Relaxed structures: Fm-3m Pt(111) on P63/mmc V2AlC(0001)

1 cell of Pt(111) on 1 of V2AlC(0001), with [01-1] along [11-20]; the film is strained by +3.5% and +3.5% in the plane and −4.1% along its normal. The learned potential PET-MAD placed the film on the substrate, for up to three pairs of terminations. DFT then relaxed up to 6 Å on each side of the interface, with the rest of the substrate held and the rest of the film rigid, and the same atoms of each slab alone.

The interface (2 Al, 2 C, 6 Pt and 4 V atoms), relaxed in r2SCAN+rVV10:
14
Lattice="2.8797 0 0 -1.4399 2.4939 0 0 0 38.4" pbc="T T F"
Al 0.002 1.667 7.18
V 1.441 0.833 9.384
C 0 0.004 10.508
V 0 1.665 11.64
Al 1.44 0.831 13.788
V -0.002 1.664 15.956
C 2.876 0.003 17.059
V 1.437 0.834 18.184
Pt -0.008 1.667 20.218
Pt 2.878 0.001 22.507
Pt 1.45 0.826 24.696
Pt 0 1.663 26.854
Pt -0.001 0.002 29.009
Pt 1.438 0.838 31.199

The strained slab of Fm-3m Pt(111) alone (6 Pt atoms), relaxed in r2SCAN+rVV10:
6
Lattice="2.8797 0 0 -1.4399 2.4939 0 0 0 24" pbc="T T F"
Pt 0.01 1.662 6.6
Pt -1.419 2.484 8.796
Pt 1.46 0.821 10.934
Pt 0.007 1.66 13.08
Pt -1.434 2.493 15.235
Pt 1.444 0.835 17.425

The interface (2 Al, 2 C, 6 Pt and 4 V atoms), relaxed in r2SCAN+rVV10:
14
Lattice="2.8797 0 0 -1.4399 2.4939 0 0 0 38.4" pbc="T T F"
V -0.001 1.661 7.307
C -1.44 2.493 8.371
V 1.442 0.831 9.506
Al 0 1.663 11.658
V 1.441 0.83 13.811
C 2.879 0 14.934
V -0.003 1.664 16.047
Al 1.437 0.832 18.212
Pt -0.004 1.663 20.134
Pt 1.441 0.826 22.425
Pt 1.439 2.488 24.602
Pt 0.016 1.647 26.75
Pt 1.457 0.818 28.905
Pt -1.42 2.484 31.096

The slab of P63/mmc V2AlC(0001) alone (2 Al, 2 C and 4 V atoms), relaxed in r2SCAN+rVV10:
8
Lattice="2.8797 0 0 -1.4399 2.4939 0 0 0 24" pbc="T T F"
V -0.001 1.661 6.523
C -1.44 2.493 7.587
V 1.442 0.831 8.722
Al 0 1.663 10.873
V 1.442 0.83 13.025
C 2.878 0.001 14.148
V -0.007 1.666 15.269
Al 1.443 0.83 17.425
